Relaxed structures from a DFT study of these cases:
- a single Co adatom on α-cristobalite SiO2(101) with 4.9 F per nm²
- a 2-atom Co cluster on α-cristobalite SiO2(101) with 4.9 F per nm²
- a 3-atom Co cluster on α-cristobalite SiO2(101) with 4.9 F per nm²
- a 4-atom Co cluster on α-cristobalite SiO2(101) with 4.9 F per nm²
- a 5-atom Co cluster on α-cristobalite SiO2(101) with 4.9 F per nm²
- a 6-atom Co cluster on α-cristobalite SiO2(101) with 4.9 F per nm²

They can include metastable forms and reference structures, such as a clean host or a free molecule. Learned potentials proposed many of the starting structures, and made any amorphous part.

A slab (Co2F8H8O56Si32, net moment 4 μB), relaxed in PBEsol with the first 40 atoms held:
106
Lattice="12.8567 0 0 -2.0524 12.6918 0 0 0 26.7" pbc="T T F"
H 7.08 2.814 2
H 3.353 5.987 2
H -0.375 9.16 2
H 8.755 12.333 2
H 1.73 0.184 2.474
H 10.859 3.357 2.474
H 7.132 6.53 2.474
H 3.405 9.703 2.474
O 5.86 1.102 3.332
O 2.133 4.275 3.332
O 11.262 7.448 3.332
O 7.535 10.621 3.332
Si 6.589 2.542 3.355
Si 2.862 5.715 3.355
Si -0.866 8.888 3.355
Si 8.264 12.061 3.355
Si 2.254 0.294 3.843
O 9.267 0.518 3.774
Si 11.383 3.467 3.843
O 5.539 3.691 3.774
Si 7.656 6.64 3.843
O 1.812 6.864 3.774
Si 3.929 9.813 3.843
O 10.941 10.037 3.774
O 0 2.816 3.898
O 9.129 5.989 3.898
O 5.402 9.162 3.898
O 1.675 12.335 3.898
Si 5.232 0.017 4.345
O 2.383 1.84 4.29
Si 1.505 3.19 4.345
O 11.512 5.013 4.29
Si 10.634 6.363 4.345
O 7.785 8.186 4.29
Si 6.907 9.536 4.345
O 4.058 11.359 4.29
O 7.806 2.578 4.414
O 4.078 5.75 4.414
O 0.351 8.923 4.414
O 9.48 12.096 4.414
Si 9.105 1.718 4.859
O 10.414 2.674 4.883
Si 5.379 4.89 4.858
O 6.686 5.85 4.882
Si 1.653 8.064 4.861
O 2.962 9.02 4.881
Si 10.779 11.237 4.859
O -0.768 12.191 4.885
O 5.277 0.658 5.837
O 1.53 3.811 5.846
O 10.671 6.987 5.844
O 6.935 10.168 5.84
O 8.901 1.128 6.355
O 5.179 4.3 6.354
O 1.454 7.488 6.36
O 10.563 10.658 6.367
Si 4.746 0.345 7.337
Si 10.153 6.691 7.348
O 2.013 11.569 7.308
O 0.266 2.084 7.362
Si 0.999 3.533 7.354
O 9.403 5.258 7.359
O 5.758 8.433 7.418
Si 6.441 9.897 7.357
Si 9.528 1.272 7.849
O 3.667 1.474 7.771
Si 5.805 4.426 7.849
O -0.06 4.676 7.783
O 9.086 7.844 7.765
O -0.131 10.169 7.822
Si -1.611 10.806 7.833
O 5.374 11.026 7.799
O 10.997 0.594 7.9
O 7.281 3.759 7.894
O 3.586 6.973 7.864
Si 2.096 7.612 7.851
O 9.693 2.821 8.293
O 5.964 5.972 8.309
O 2.239 9.156 8.325
O -1.519 12.338 8.327
O 5.967 0.425 8.4
Si 12.492 0.99 8.367
O 2.233 3.574 8.401
Si 8.779 4.149 8.356
O 11.378 6.765 8.402
Si 5.078 7.319 8.373
O 7.716 10.006 8.361
Si 1.364 10.51 8.355
Si 3.521 2.695 8.829
Si 8.939 9.06 8.812
Si 5.202 12.251 8.849
O 8.566 0.497 8.89
O 4.839 3.627 8.867
Si -0.186 5.895 8.858
O 1.169 6.767 8.864
O 10.331 9.933 8.897
F 12.494 1.557 9.839
F 8.782 4.714 9.83
F 1.421 11.196 9.774
F 5.061 7.857 9.857
F 3.299 2.13 10.281
F -0.416 5.291 10.292
F 8.679 8.528 10.272
F 4.973 11.684 10.3
Co -1.241 9.167 10.437
Co 0.157 8.617 11.682

A slab (Co2F8H8O56Si32, net moment 4 μB), relaxed in rev-vdW-DF2 with the first 40 atoms held:
106
Lattice="12.8567 0 0 -2.0524 12.6918 0 0 0 26.7" pbc="T T F"
H 7.08 2.814 2
H 3.353 5.987 2
H -0.375 9.16 2
H 8.755 12.333 2
H 1.73 0.184 2.474
H 10.859 3.357 2.474
H 7.132 6.53 2.474
H 3.405 9.703 2.474
O 5.86 1.102 3.332
O 2.133 4.275 3.332
O 11.262 7.448 3.332
O 7.535 10.621 3.332
Si 6.589 2.542 3.355
Si 2.862 5.715 3.355
Si -0.866 8.888 3.355
Si 8.264 12.061 3.355
Si 2.254 0.294 3.843
O 9.267 0.518 3.774
Si 11.383 3.467 3.843
O 5.539 3.691 3.774
Si 7.656 6.64 3.843
O 1.812 6.864 3.774
Si 3.929 9.813 3.843
O 10.941 10.037 3.774
O 0 2.816 3.898
O 9.129 5.989 3.898
O 5.402 9.162 3.898
O 1.675 12.335 3.898
Si 5.232 0.017 4.345
O 2.383 1.84 4.29
Si 1.505 3.19 4.345
O 11.512 5.013 4.29
Si 10.634 6.363 4.345
O 7.785 8.186 4.29
Si 6.907 9.536 4.345
O 4.058 11.359 4.29
O 7.806 2.578 4.414
O 4.078 5.75 4.414
O 0.351 8.923 4.414
O 9.48 12.096 4.414
Si 9.104 1.715 4.865
O 10.416 2.674 4.893
Si 5.377 4.888 4.865
O 6.688 5.848 4.892
Si 1.651 8.061 4.867
O 2.963 9.019 4.891
Si 10.777 11.233 4.867
O -0.767 12.191 4.895
O 5.279 0.674 5.834
O 1.533 3.823 5.845
O 10.673 7 5.842
O 6.932 10.181 5.839
O 8.893 1.111 6.358
O 5.166 4.284 6.356
O 1.441 7.467 6.362
O 10.554 10.639 6.371
Si 4.721 0.355 7.325
O 0.252 2.078 7.333
Si 0.981 3.534 7.345
O 9.386 5.256 7.33
Si 10.13 6.699 7.34
Si 6.402 9.896 7.343
O 1.985 11.574 7.269
O 5.714 8.426 7.371
O 9.055 7.853 7.749
O 3.633 1.481 7.756
O -0.089 4.677 7.768
O -0.145 10.13 7.841
Si -1.623 10.783 7.844
O 5.327 11.027 7.779
O 10.994 0.569 7.906
Si 9.522 1.254 7.854
O 7.274 3.739 7.898
Si 5.796 4.411 7.853
O 3.565 6.937 7.88
Si 2.08 7.598 7.857
O 9.697 2.811 8.283
Si 8.779 4.142 8.341
O 5.965 5.966 8.297
O 2.245 9.152 8.304
Si 1.361 10.505 8.326
O -1.503 12.329 8.31
O 5.931 0.425 8.408
Si 12.497 0.977 8.351
O 2.202 3.578 8.414
O 11.343 6.763 8.413
Si 5.067 7.311 8.354
O 7.659 9.994 8.377
Si 3.493 2.693 8.834
Si 8.902 9.062 8.811
Si 5.169 12.244 8.848
O 8.543 0.484 8.889
O 4.819 3.622 8.874
Si -0.219 5.888 8.855
O 1.125 6.785 8.877
O 10.285 9.949 8.912
F 1.427 11.193 9.75
F 12.511 1.565 9.821
F 8.797 4.73 9.812
F 5.07 7.879 9.835
F 3.272 2.105 10.282
F -0.451 5.276 10.291
F 8.648 8.5 10.267
F 4.941 11.658 10.296
Co -1.389 9.356 10.723
Co 0.094 8.767 11.872

A slab (Co3F8H8O56Si32, net moment 5 μB), relaxed in r2SCAN+rVV10 with the first 40 atoms held:
107
Lattice="12.8567 0 0 -2.0524 12.6918 0 0 0 26.7" pbc="T T F"
H 7.08 2.814 2
H 3.353 5.987 2
H -0.375 9.16 2
H 8.755 12.333 2
H 1.73 0.184 2.474
H 10.859 3.357 2.474
H 7.132 6.53 2.474
H 3.405 9.703 2.474
O 5.86 1.102 3.332
O 2.133 4.275 3.332
O 11.262 7.448 3.332
O 7.535 10.621 3.332
Si 6.589 2.542 3.355
Si 2.862 5.715 3.355
Si -0.866 8.888 3.355
Si 8.264 12.061 3.355
Si 2.254 0.294 3.843
O 9.267 0.518 3.774
Si 11.383 3.467 3.843
O 5.539 3.691 3.774
Si 7.656 6.64 3.843
O 1.812 6.864 3.774
Si 3.929 9.813 3.843
O 10.941 10.037 3.774
O 0 2.816 3.898
O 9.129 5.989 3.898
O 5.402 9.162 3.898
O 1.675 12.335 3.898
Si 5.232 0.017 4.345
O 2.383 1.84 4.29
Si 1.505 3.19 4.345
O 11.512 5.013 4.29
Si 10.634 6.363 4.345
O 7.785 8.186 4.29
Si 6.907 9.536 4.345
O 4.058 11.359 4.29
O 7.806 2.578 4.414
O 4.078 5.75 4.414
O 0.351 8.923 4.414
O 9.48 12.096 4.414
Si 9.104 1.718 4.847
Si 5.375 4.893 4.843
Si 1.646 8.065 4.841
Si 10.78 11.239 4.843
O 10.408 2.675 4.865
O 6.685 5.836 4.863
O 2.945 9.024 4.863
O -0.775 12.198 4.864
O 5.29 0.654 5.83
O 1.551 3.838 5.826
O 10.657 6.998 5.833
O 6.937 10.147 5.837
O 8.92 1.141 6.344
O 5.192 4.266 6.326
O 1.414 7.477 6.326
O 10.606 10.649 6.331
Si 4.779 0.455 7.342
Si 1.011 3.615 7.322
O 0.238 2.205 7.364
O 9.408 5.379 7.448
Si 10.149 6.808 7.351
Si 6.401 9.945 7.355
O 1.917 11.757 7.415
O 5.566 8.593 7.467
O 3.66 7 7.613
O 3.803 1.692 7.715
O 0.011 4.814 7.727
Si 2.221 7.67 7.72
O 5.426 11.195 7.698
Si 9.555 1.332 7.82
Si 5.861 4.572 7.764
O 9.138 7.982 7.769
Si -1.614 10.85 7.805
O 11.022 0.66 7.887
O 7.287 3.817 7.887
O -0.145 10.181 7.877
O 6.073 6.116 8.065
O 2.296 9.241 8.109
O 9.716 2.896 8.191
O -1.452 12.422 8.16
Si 12.528 1.031 8.308
Si 8.788 4.201 8.346
O 11.429 6.89 8.349
Si 1.366 10.534 8.304
O 5.989 0.513 8.403
O 2.235 3.657 8.378
O 7.67 10.055 8.361
Si 5.086 7.384 8.497
Si 3.566 2.86 8.78
Si -0.136 6.038 8.757
O 1.216 6.952 8.84
Si 8.947 9.198 8.82
Si 5.244 12.344 8.8
O 8.581 0.617 8.884
O 4.818 3.918 8.887
O 10.262 10.136 8.853
F 12.575 1.535 9.798
F 6.251 8.029 9.782
F 1.409 10.965 9.818
F 8.781 4.656 9.851
F 3.411 2.285 10.232
F -0.297 5.506 10.23
F 5.017 11.717 10.222
Co 4.158 5.395 10.284
F 8.81 8.646 10.278
Co 2.45 6.788 10.601
Co 4.544 7.568 10.616

A slab (Co3F8H8O56Si32, net moment 5 μB), relaxed in r2SCAN+rVV10 with the first 40 atoms held:
107
Lattice="12.8567 0 0 -2.0524 12.6918 0 0 0 26.7" pbc="T T F"
H 7.08 2.814 2
H 3.353 5.987 2
H -0.375 9.16 2
H 8.755 12.333 2
H 1.73 0.184 2.474
H 10.859 3.357 2.474
H 7.132 6.53 2.474
H 3.405 9.703 2.474
O 5.86 1.102 3.332
O 2.133 4.275 3.332
O 11.262 7.448 3.332
O 7.535 10.621 3.332
Si 6.589 2.542 3.355
Si 2.862 5.715 3.355
Si -0.866 8.888 3.355
Si 8.264 12.061 3.355
Si 2.254 0.294 3.843
O 9.267 0.518 3.774
Si 11.383 3.467 3.843
O 5.539 3.691 3.774
Si 7.656 6.64 3.843
O 1.812 6.864 3.774
Si 3.929 9.813 3.843
O 10.941 10.037 3.774
O 0 2.816 3.898
O 9.129 5.989 3.898
O 5.402 9.162 3.898
O 1.675 12.335 3.898
Si 5.232 0.017 4.345
O 2.383 1.84 4.29
Si 1.505 3.19 4.345
O 11.512 5.013 4.29
Si 10.634 6.363 4.345
O 7.785 8.186 4.29
Si 6.907 9.536 4.345
O 4.058 11.359 4.29
O 7.806 2.578 4.414
O 4.078 5.75 4.414
O 0.351 8.923 4.414
O 9.48 12.096 4.414
Si 9.103 1.721 4.841
Si 5.376 4.892 4.844
Si 1.648 8.062 4.848
Si 10.779 11.236 4.845
O 10.41 2.67 4.867
O 6.679 5.848 4.865
O 2.952 9.02 4.863
O -0.775 12.193 4.866
O 5.266 0.618 5.845
O 1.499 3.865 5.821
O 10.658 7.002 5.822
O 6.957 10.164 5.835
O 8.898 1.131 6.33
O 5.196 4.278 6.325
O 1.448 7.454 6.321
O 10.587 10.654 6.339
O 0.488 1.95 7.226
Si 1.075 3.474 7.331
O 9.591 5.157 7.335
Si 10.273 6.626 7.341
O 5.878 8.311 7.317
Si 6.524 9.787 7.342
Si 4.837 0.234 7.353
O 2.171 11.433 7.351
O 11.09 0.602 7.709
O 3.661 6.936 7.681
O -0.087 10.128 7.746
Si 9.593 1.208 7.783
O 7.378 3.756 7.75
Si 5.877 4.352 7.789
Si 2.134 7.459 7.786
Si -1.581 10.715 7.801
O 3.736 1.286 7.878
O 9.165 7.685 7.865
O 5.436 10.858 7.864
O -0.059 4.408 7.997
Si 12.589 0.916 8.179
O 6.118 0.336 8.331
O 9.718 2.73 8.316
O 2.394 3.495 8.264
Si 8.858 4.095 8.285
O 5.972 5.878 8.305
O 11.573 6.719 8.255
Si 5.125 7.243 8.256
O 2.191 8.982 8.344
O 7.794 9.861 8.332
Si 1.404 10.375 8.3
O -1.498 12.248 8.328
O 1.335 6.469 8.743
O 8.717 0.333 8.81
Si 3.62 2.609 8.793
O 4.984 3.461 8.789
Si 9.042 8.968 8.825
O 10.382 9.855 8.821
Si 5.316 12.146 8.823
Si -0.16 5.952 9.166
F 12.508 1.624 9.62
F 8.774 4.669 9.749
F 5.042 7.836 9.712
Co -0.556 3.881 9.833
F 1.345 10.981 9.751
F 3.334 2.179 10.275
F 8.784 8.507 10.301
F 5.074 11.685 10.301
F -0.303 7.114 10.479
Co -0.7 5.494 11.547
Co 11.565 3.458 12.025

A slab (Co3F8H8O56Si32, net moment 5 μB), relaxed in r2SCAN+rVV10 with the first 40 atoms held:
107
Lattice="12.8567 0 0 -2.0524 12.6918 0 0 0 26.7" pbc="T T F"
H 7.08 2.814 2
H 3.353 5.987 2
H -0.375 9.16 2
H 8.755 12.333 2
H 1.73 0.184 2.474
H 10.859 3.357 2.474
H 7.132 6.53 2.474
H 3.405 9.703 2.474
O 5.86 1.102 3.332
O 2.133 4.275 3.332
O 11.262 7.448 3.332
O 7.535 10.621 3.332
Si 6.589 2.542 3.355
Si 2.862 5.715 3.355
Si -0.866 8.888 3.355
Si 8.264 12.061 3.355
Si 2.254 0.294 3.843
O 9.267 0.518 3.774
Si 11.383 3.467 3.843
O 5.539 3.691 3.774
Si 7.656 6.64 3.843
O 1.812 6.864 3.774
Si 3.929 9.813 3.843
O 10.941 10.037 3.774
O 0 2.816 3.898
O 9.129 5.989 3.898
O 5.402 9.162 3.898
O 1.675 12.335 3.898
Si 5.232 0.017 4.345
O 2.383 1.84 4.29
Si 1.505 3.19 4.345
O 11.512 5.013 4.29
Si 10.634 6.363 4.345
O 7.785 8.186 4.29
Si 6.907 9.536 4.345
O 4.058 11.359 4.29
O 7.806 2.578 4.414
O 4.078 5.75 4.414
O 0.351 8.923 4.414
O 9.48 12.096 4.414
Si 9.104 1.721 4.848
Si 5.371 4.894 4.836
Si 10.777 11.239 4.843
O 10.408 2.676 4.867
O 6.685 5.834 4.865
Si 1.656 8.059 4.853
O 2.947 9.03 4.862
O -0.774 12.192 4.866
O 5.272 0.662 5.828
O 1.54 3.825 5.831
O 10.655 6.994 5.836
O 6.939 10.152 5.838
O 5.105 4.273 6.297
O 1.532 7.412 6.327
O 10.559 10.659 6.332
O 8.911 1.164 6.351
Si 4.699 0.399 7.313
O 0.204 2.157 7.32
Si 0.974 3.577 7.317
O 9.328 5.326 7.341
Si 10.099 6.749 7.328
Si 6.395 9.902 7.34
O 1.878 11.674 7.291
O 5.707 8.457 7.423
O 3.669 1.573 7.718
O -0.058 4.751 7.713
O 9.069 7.919 7.747
O 5.367 11.095 7.708
O 7.207 3.75 7.776
Si 5.745 4.462 7.76
Si 2.12 7.622 7.829
Si -1.674 10.84 7.813
Si 9.488 1.327 7.853
O -0.213 10.175 7.874
O 10.96 0.679 7.952
O 3.585 6.988 8.047
O 5.973 6.019 8.118
O 2.176 9.203 8.13
O -1.539 12.397 8.216
Si 12.483 1.039 8.322
O 9.61 2.886 8.294
Si 8.672 4.187 8.262
Si 1.304 10.53 8.265
O 5.896 0.41 8.395
O 2.175 3.601 8.395
O 11.311 6.776 8.392
O 7.629 10.012 8.391
Si 5.056 7.502 8.599
Si 3.495 2.767 8.788
O 4.788 3.724 8.828
Si -0.217 5.95 8.782
O 1.075 6.897 8.831
Si 8.916 9.141 8.794
O 10.222 10.072 8.849
Si 5.165 12.27 8.789
O 8.493 0.559 8.855
F 4.392 8.88 9.52
F 8.515 4.81 9.724
F 1.372 11.063 9.746
F 12.567 1.595 9.791
Co 6.488 6.435 9.978
F 3.304 2.171 10.226
F -0.427 5.349 10.218
F 8.737 8.547 10.241
F 4.975 11.676 10.23
Co 5.214 8.037 11.081
Co 6.673 6.953 12.271

A slab (Co3F8H8O56Si32, net moment 5 μB), relaxed in r2SCAN+rVV10 with the first 40 atoms held:
107
Lattice="12.8567 0 0 -2.0524 12.6918 0 0 0 26.7" pbc="T T F"
H 7.08 2.814 2
H 3.353 5.987 2
H -0.375 9.16 2
H 8.755 12.333 2
H 1.73 0.184 2.474
H 10.859 3.357 2.474
H 7.132 6.53 2.474
H 3.405 9.703 2.474
O 5.86 1.102 3.332
O 2.133 4.275 3.332
O 11.262 7.448 3.332
O 7.535 10.621 3.332
Si 6.589 2.542 3.355
Si 2.862 5.715 3.355
Si -0.866 8.888 3.355
Si 8.264 12.061 3.355
Si 2.254 0.294 3.843
O 9.267 0.518 3.774
Si 11.383 3.467 3.843
O 5.539 3.691 3.774
Si 7.656 6.64 3.843
O 1.812 6.864 3.774
Si 3.929 9.813 3.843
O 10.941 10.037 3.774
O 0 2.816 3.898
O 9.129 5.989 3.898
O 5.402 9.162 3.898
O 1.675 12.335 3.898
Si 5.232 0.017 4.345
O 2.383 1.84 4.29
Si 1.505 3.19 4.345
O 11.512 5.013 4.29
Si 10.634 6.363 4.345
O 7.785 8.186 4.29
Si 6.907 9.536 4.345
O 4.058 11.359 4.29
O 7.806 2.578 4.414
O 4.078 5.75 4.414
O 0.351 8.923 4.414
O 9.48 12.096 4.414
Si 9.104 1.72 4.845
Si 5.373 4.893 4.841
Si 1.646 8.061 4.85
Si 10.779 11.239 4.847
O 10.409 2.671 4.867
O 6.679 5.845 4.866
O 2.951 9.019 4.864
O -0.774 12.194 4.866
O 5.245 0.658 5.836
O 1.562 3.842 5.806
O 10.684 6.973 5.842
O 6.946 10.161 5.835
O 8.9 1.127 6.332
O 5.152 4.3 6.325
O 1.44 7.466 6.333
O 10.588 10.669 6.345
Si 4.756 0.356 7.343
Si 1.035 3.602 7.303
O 5.675 8.43 7.32
Si 6.415 9.864 7.328
O 1.977 11.611 7.339
O 0.334 2.142 7.36
O 9.464 5.3 7.426
Si 10.221 6.729 7.374
O 7.319 3.81 7.739
O 0.004 4.756 7.677
O 11.031 0.656 7.824
Si 9.537 1.272 7.81
Si 5.845 4.446 7.777
Si 2.057 7.6 7.819
O 9.155 7.889 7.753
Si -1.644 10.824 7.829
O 5.358 11.004 7.757
O 3.701 1.47 7.856
O 3.54 6.945 7.855
O -0.173 10.167 7.883
O 5.95 5.989 8.233
O 2.227 9.16 8.227
Si 12.523 1.023 8.292
O 9.646 2.807 8.279
O 2.326 3.649 8.275
Si 8.785 4.164 8.328
Si 5.043 7.314 8.291
Si 1.342 10.495 8.309
O -1.497 12.378 8.259
O 6.003 0.413 8.364
O 11.448 6.817 8.409
O 7.634 9.91 8.381
O 8.61 0.44 8.831
Si 3.57 2.783 8.771
O 4.925 3.633 8.832
Si 8.955 9.089 8.805
Si 5.23 12.228 8.797
O 1.095 6.858 8.875
O 10.232 10.068 8.856
Si -0.331 5.702 8.985
F 11.244 4.673 9.626
F 12.484 1.585 9.776
F 8.578 4.648 9.81
F 5.048 7.867 9.766
F 1.378 11.049 9.784
F 8.743 8.518 10.25
F 4.995 11.675 10.245
F 3.266 2.361 10.289
Co 1.281 5.831 10.509
Co -0.188 4.13 10.947
Co 1.902 3.792 11.467

A slab (Co3F8H8O56Si32, net moment 7 μB), relaxed in r2SCAN+rVV10 with the first 40 atoms held:
107
Lattice="12.8567 0 0 -2.0524 12.6918 0 0 0 26.7" pbc="T T F"
H 7.08 2.814 2
H 3.353 5.987 2
H -0.375 9.16 2
H 8.755 12.333 2
H 1.73 0.184 2.474
H 10.859 3.357 2.474
H 7.132 6.53 2.474
H 3.405 9.703 2.474
O 5.86 1.102 3.332
O 2.133 4.275 3.332
O 11.262 7.448 3.332
O 7.535 10.621 3.332
Si 6.589 2.542 3.355
Si 2.862 5.715 3.355
Si -0.866 8.888 3.355
Si 8.264 12.061 3.355
Si 2.254 0.294 3.843
O 9.267 0.518 3.774
Si 11.383 3.467 3.843
O 5.539 3.691 3.774
Si 7.656 6.64 3.843
O 1.812 6.864 3.774
Si 3.929 9.813 3.843
O 10.941 10.037 3.774
O 0 2.816 3.898
O 9.129 5.989 3.898
O 5.402 9.162 3.898
O 1.675 12.335 3.898
Si 5.232 0.017 4.345
O 2.383 1.84 4.29
Si 1.505 3.19 4.345
O 11.512 5.013 4.29
Si 10.634 6.363 4.345
O 7.785 8.186 4.29
Si 6.907 9.536 4.345
O 4.058 11.359 4.29
O 7.806 2.578 4.414
O 4.078 5.75 4.414
O 0.351 8.923 4.414
O 9.48 12.096 4.414
Si 9.104 1.72 4.846
Si 1.651 8.066 4.843
Si 10.779 11.24 4.843
O 10.409 2.673 4.867
Si 5.372 4.886 4.857
O 6.678 5.844 4.863
O 2.954 9.021 4.867
O -0.774 12.191 4.869
O 5.189 0.672 5.821
O 1.606 3.853 5.806
O 6.945 10.159 5.837
O 10.668 6.953 5.856
O 8.921 1.125 6.336
O 5.157 4.292 6.337
O 1.44 7.486 6.332
O 10.57 10.66 6.336
O 0.285 2.085 7.173
Si 4.698 0.406 7.34
Si 1.032 3.531 7.268
O 9.27 5.269 7.306
Si 10.086 6.662 7.335
O 5.658 8.428 7.312
Si 6.396 9.864 7.326
O 1.962 11.622 7.362
O -0.088 4.655 7.618
Si 9.513 1.291 7.832
Si 2.042 7.615 7.825
O 9.099 7.863 7.756
Si -1.664 10.804 7.819
O 5.35 11.006 7.757
O 11.011 0.686 7.921
O 3.649 1.51 7.854
O 7.172 3.749 7.942
Si 5.695 4.424 7.859
O 3.516 6.971 7.895
O -0.192 10.157 7.878
Si 12.544 1.028 8.215
O 5.91 5.987 8.244
O 6.013 0.443 8.271
O 9.603 2.842 8.264
Si 8.676 4.16 8.318
Si 5.032 7.325 8.306
O 2.168 9.157 8.291
Si 1.313 10.518 8.327
O -1.522 12.36 8.252
O 2.147 3.568 8.416
O 11.278 6.618 8.435
O 7.616 9.906 8.385
Si -0.219 5.812 8.728
O 8.582 0.453 8.84
O 1.043 6.803 8.8
Si 8.925 9.074 8.805
O 10.219 10.03 8.84
Si 5.191 12.251 8.771
O 4.681 3.741 8.879
Si 3.532 2.585 9.118
F -0.176 1.721 9.66
F 8.748 4.75 9.776
F 5.069 7.911 9.768
F 1.307 11.079 9.801
F -0.288 5.094 10.142
F 4.626 1.631 10.227
F 4.916 11.707 10.218
F 8.728 8.502 10.252
Co 1.632 2.944 10.382
Co 3.144 1.838 11.531
Co 1.524 2.425 12.827

A slab (Co3F8H8O56Si32, net moment 5 μB), relaxed in r2SCAN+rVV10 with the first 40 atoms held:
107
Lattice="12.8567 0 0 -2.0524 12.6918 0 0 0 26.7" pbc="T T F"
H 7.08 2.814 2
H 3.353 5.987 2
H -0.375 9.16 2
H 8.755 12.333 2
H 1.73 0.184 2.474
H 10.859 3.357 2.474
H 7.132 6.53 2.474
H 3.405 9.703 2.474
O 5.86 1.102 3.332
O 2.133 4.275 3.332
O 11.262 7.448 3.332
O 7.535 10.621 3.332
Si 6.589 2.542 3.355
Si 2.862 5.715 3.355
Si -0.866 8.888 3.355
Si 8.264 12.061 3.355
Si 2.254 0.294 3.843
O 9.267 0.518 3.774
Si 11.383 3.467 3.843
O 5.539 3.691 3.774
Si 7.656 6.64 3.843
O 1.812 6.864 3.774
Si 3.929 9.813 3.843
O 10.941 10.037 3.774
O 0 2.816 3.898
O 9.129 5.989 3.898
O 5.402 9.162 3.898
O 1.675 12.335 3.898
Si 5.232 0.017 4.345
O 2.383 1.84 4.29
Si 1.505 3.19 4.345
O 11.512 5.013 4.29
Si 10.634 6.363 4.345
O 7.785 8.186 4.29
Si 6.907 9.536 4.345
O 4.058 11.359 4.29
O 7.806 2.578 4.414
O 4.078 5.75 4.414
O 0.351 8.923 4.414
O 9.48 12.096 4.414
Si 9.103 1.721 4.842
Si 5.376 4.892 4.844
Si 1.648 8.061 4.849
Si 10.779 11.236 4.846
O 10.41 2.671 4.87
O 6.68 5.847 4.867
O 2.952 9.02 4.865
O -0.774 12.193 4.867
O 5.267 0.62 5.845
O 1.499 3.869 5.819
O 10.656 7.003 5.821
O 6.959 10.165 5.835
O 8.897 1.127 6.33
O 5.192 4.278 6.325
O 1.446 7.454 6.322
O 10.588 10.655 6.342
O 0.482 1.951 7.216
Si 1.066 3.478 7.329
O 9.58 5.168 7.345
Si 10.264 6.635 7.341
O 5.862 8.318 7.31
Si 6.512 9.793 7.339
O 2.155 11.44 7.347
Si 4.829 0.239 7.351
O 11.084 0.603 7.723
O 3.653 6.93 7.692
Si 9.586 1.21 7.786
O 7.371 3.755 7.754
Si 5.871 4.356 7.79
Si 2.128 7.464 7.789
O -0.096 10.127 7.767
Si -1.588 10.722 7.808
O 3.729 1.297 7.869
O 9.155 7.699 7.855
O 5.423 10.867 7.851
O -0.069 4.407 7.996
Si 12.586 0.924 8.18
O 6.103 0.34 8.339
O 9.71 2.732 8.314
O 2.383 3.5 8.267
Si 8.85 4.098 8.29
O 5.973 5.884 8.301
O 11.56 6.738 8.26
Si 5.12 7.246 8.256
O 2.193 8.989 8.34
O 7.773 9.864 8.343
Si 1.401 10.38 8.303
O -1.501 12.255 8.332
O 8.705 0.339 8.813
Si 3.611 2.616 8.792
O 4.973 3.473 8.794
O 1.324 6.484 8.754
Si 9.029 8.975 8.825
O 10.364 9.87 8.828
Si 5.305 12.148 8.821
Si -0.175 5.983 9.182
F 12.515 1.645 9.617
F 5.046 7.841 9.712
Co -0.565 3.903 9.822
F 8.76 4.665 9.757
F 1.357 10.987 9.756
F 3.327 2.177 10.273
F 8.777 8.499 10.298
F 5.068 11.676 10.297
F -0.304 7.165 10.479
Co -0.752 5.542 11.524
Co 11.441 3.516 11.955

A slab (Co3F8H8O56Si32, net moment 5 μB), relaxed in r2SCAN+rVV10 with the first 40 atoms held:
107
Lattice="12.8567 0 0 -2.0524 12.6918 0 0 0 26.7" pbc="T T F"
H 7.08 2.814 2
H 3.353 5.987 2
H -0.375 9.16 2
H 8.755 12.333 2
H 1.73 0.184 2.474
H 10.859 3.357 2.474
H 7.132 6.53 2.474
H 3.405 9.703 2.474
O 5.86 1.102 3.332
O 2.133 4.275 3.332
O 11.262 7.448 3.332
O 7.535 10.621 3.332
Si 6.589 2.542 3.355
Si 2.862 5.715 3.355
Si -0.866 8.888 3.355
Si 8.264 12.061 3.355
Si 2.254 0.294 3.843
O 9.267 0.518 3.774
Si 11.383 3.467 3.843
O 5.539 3.691 3.774
Si 7.656 6.64 3.843
O 1.812 6.864 3.774
Si 3.929 9.813 3.843
O 10.941 10.037 3.774
O 0 2.816 3.898
O 9.129 5.989 3.898
O 5.402 9.162 3.898
O 1.675 12.335 3.898
Si 5.232 0.017 4.345
O 2.383 1.84 4.29
Si 1.505 3.19 4.345
O 11.512 5.013 4.29
Si 10.634 6.363 4.345
O 7.785 8.186 4.29
Si 6.907 9.536 4.345
O 4.058 11.359 4.29
O 7.806 2.578 4.414
O 4.078 5.75 4.414
O 0.351 8.923 4.414
O 9.48 12.096 4.414
Si 9.104 1.725 4.843
Si 5.379 4.889 4.85
Si 1.649 8.066 4.845
O 10.406 2.68 4.866
O 6.68 5.848 4.869
O 2.954 9.019 4.867
Si 10.777 11.237 4.851
O -0.77 12.185 4.859
O 5.262 0.646 5.837
O 1.534 3.865 5.808
O 10.645 6.978 5.84
O 6.937 10.153 5.838
O 8.857 1.206 6.349
O 5.23 4.274 6.345
O 1.458 7.467 6.334
O 10.586 10.616 6.321
O 0.344 2.003 7.203
Si 4.789 0.322 7.343
Si 0.972 3.469 7.267
Si 10.131 6.705 7.341
Si 6.445 9.862 7.348
O 9.424 5.24 7.369
O 5.731 8.409 7.363
O 2.055 11.554 7.358
O 11.077 0.579 7.605
O -0.105 4.59 7.738
Si 9.622 1.212 7.775
O 3.699 1.43 7.809
Si 5.834 4.401 7.841
O 3.578 6.942 7.847
Si 2.093 7.574 7.817
O 9.09 7.833 7.804
O -0.146 10.139 7.815
Si -1.627 10.808 7.798
O 5.383 10.996 7.785
O 7.316 3.744 7.954
O -1.47 12.351 8.191
O 9.783 2.782 8.332
O 2.237 3.596 8.29
Si 8.83 4.115 8.347
O 5.953 5.946 8.284
Si 5.076 7.299 8.322
O 2.197 9.106 8.308
Si 1.34 10.47 8.314
O 6.038 0.426 8.357
Si 12.507 1.02 8.39
O 11.388 6.738 8.356
O 7.678 9.932 8.377
Si 3.501 2.717 8.737
O 8.653 0.452 8.813
O 4.837 3.599 8.843
Si -0.198 5.843 8.752
O 1.146 6.714 8.807
Si 8.971 9.089 8.836
O 10.303 9.975 8.821
Si 5.269 12.242 8.806
Co 11.49 2.623 9.759
F 8.925 4.639 9.831
F 5.06 7.842 9.796
F 1.327 11.055 9.776
F 3.059 2.218 10.204
F -0.463 5.239 10.191
Co 0.773 2.033 10.332
F 8.748 8.511 10.272
F 5.022 11.722 10.261
Co 11.876 0.623 10.606
F 9.054 11.817 11.076
